Relaxed structures: Al0.875Ga0.125As/Zn0.5625Cd0.4375S on Ge(110)

Each layer is strained to the substrate's lattice, and an alloy is one quasirandom cell.

A superlattice of the two layers (Al28As32Cd14Ga4S32Zn18), relaxed in r2SCAN:
128
Lattice="7.9903 0 0 0 11.3 0 0 0 31.6447" pbc="T T T"
Al 0.016 0.048 1.017
Al 3.966 0.062 1.043
Al 0.02 5.763 1.032
As 1.99 9.936 0.999
As 1.997 4.38 1.122
As 5.988 4.433 1.111
Al 3.969 5.781 1.076
As 5.986 10.03 1.127
As 0.001 1.546 2.979
As 3.987 1.545 3.008
As 0.001 7.21 3.016
Al 1.994 2.96 3.087
Al 5.99 2.968 3.055
As 3.99 7.211 3.053
Al 1.995 8.624 3.052
Al 5.99 8.615 3.091
Ga 3.996 0.141 5.033
Al 7.988 0.152 5.015
Al 3.997 5.78 5.04
Al 7.985 5.784 5.024
As 1.99 10.034 5.049
As 1.994 4.371 5.081
As 5.992 4.361 5.064
As 5.998 10.03 5.076
As 0 1.544 7.033
As 3.994 1.547 7.047
As 0.003 7.195 7.033
As 3.991 7.2 7.032
Al 1.996 8.62 7.049
Al 1.995 2.958 7.074
Al 5.994 2.958 7.063
Ga 5.993 8.615 7.07
Al 0.003 0.135 9.039
Al 3.994 0.13 9.046
Al 0.001 5.788 9.044
Al 3.995 5.787 9.026
As 1.999 4.372 9.073
As 5.992 4.375 9.058
As 1.996 10.017 9.062
As 5.995 10.022 9.075
As 0.001 1.557 11.035
As 3.998 1.55 11.043
As 3.994 7.187 11.022
Al 2 2.966 11.083
Al 5.994 2.967 11.062
As 0.004 7.187 11.056
Al 2.001 8.607 11.069
Al 5.992 8.598 11.068
Al 0.005 0.155 13.037
Al 3.997 5.783 13.02
Ga 3.997 0.152 13.058
As 2.001 4.355 13.115
As 5.997 4.361 13.08
Al 0.006 5.785 13.066
As 1.991 10.035 13.068
As 6.005 10.036 13.056
As 3.986 7.253 14.947
Al 6.018 2.885 15.041
Ga 6.021 8.569 15.012
As -0.001 1.457 15.088
As 4.003 1.497 15.097
Al 1.979 2.868 15.079
As 0.024 7.162 15.085
Al 1.985 8.61 15.056
S 6.108 4.203 16.921
Cd 3.963 5.626 16.921
Zn 3.993 11.232 16.946
S 1.877 4.106 17.032
Zn 0.022 5.637 16.967
S 1.998 9.833 17.022
S 6.005 9.865 17.008
Zn 0.013 11.216 16.963
Zn 6.067 8.367 18.846
S 3.87 1.308 18.865
Zn 1.93 2.631 18.887
Cd 6.047 2.606 18.905
S 0.014 6.967 18.929
S 4.009 7.199 18.921
Zn 1.957 8.352 18.908
S 0.122 1.143 18.98
S 1.878 4.093 20.728
S 6.117 9.741 20.73
Zn 0.038 5.578 20.847
Cd 3.951 5.562 20.842
S 6.109 4.228 20.856
S 1.865 9.611 20.891
Cd 3.95 11.047 20.859
Zn 0.037 11.062 20.871
S 0.002 1.009 22.85
Cd 1.944 2.641 22.816
Cd 6.056 2.642 22.834
Cd 6.063 8.345 22.847
S 0.129 6.838 22.855
S 3.876 7.065 22.863
Zn 1.936 8.345 22.872
S 3.999 1.163 22.955
S 6.104 4.236 24.795
Zn 0.031 5.562 24.835
S 1.982 9.724 24.801
Zn 0.03 11.068 24.841
Zn 3.953 11.093 24.846
S 1.864 4.096 24.893
Cd 3.943 5.553 24.882
S 5.994 9.846 24.905
S 3.861 1.29 26.661
Zn 1.925 2.634 26.716
Cd 6.042 2.605 26.734
S 0.01 6.979 26.727
Zn 1.952 8.36 26.728
Zn 6.061 8.368 26.722
S 0.121 1.129 26.765
S 4.005 7.2 26.803
S 1.875 4.097 28.544
Zn 0.033 5.557 28.631
S 6.115 9.739 28.595
S 6.109 4.225 28.68
Cd 3.953 5.541 28.717
S 1.872 9.607 28.714
Cd 3.951 11.048 28.68
Zn 0.039 11.058 28.682
S 0.001 1.125 30.622
S 0.118 6.876 30.644
S 3.995 1.255 30.735
Cd 1.946 2.806 30.741
Cd 6.047 2.796 30.786
S 3.881 7.019 30.793
Zn 1.949 8.413 30.755
Cd 6.049 8.426 30.772
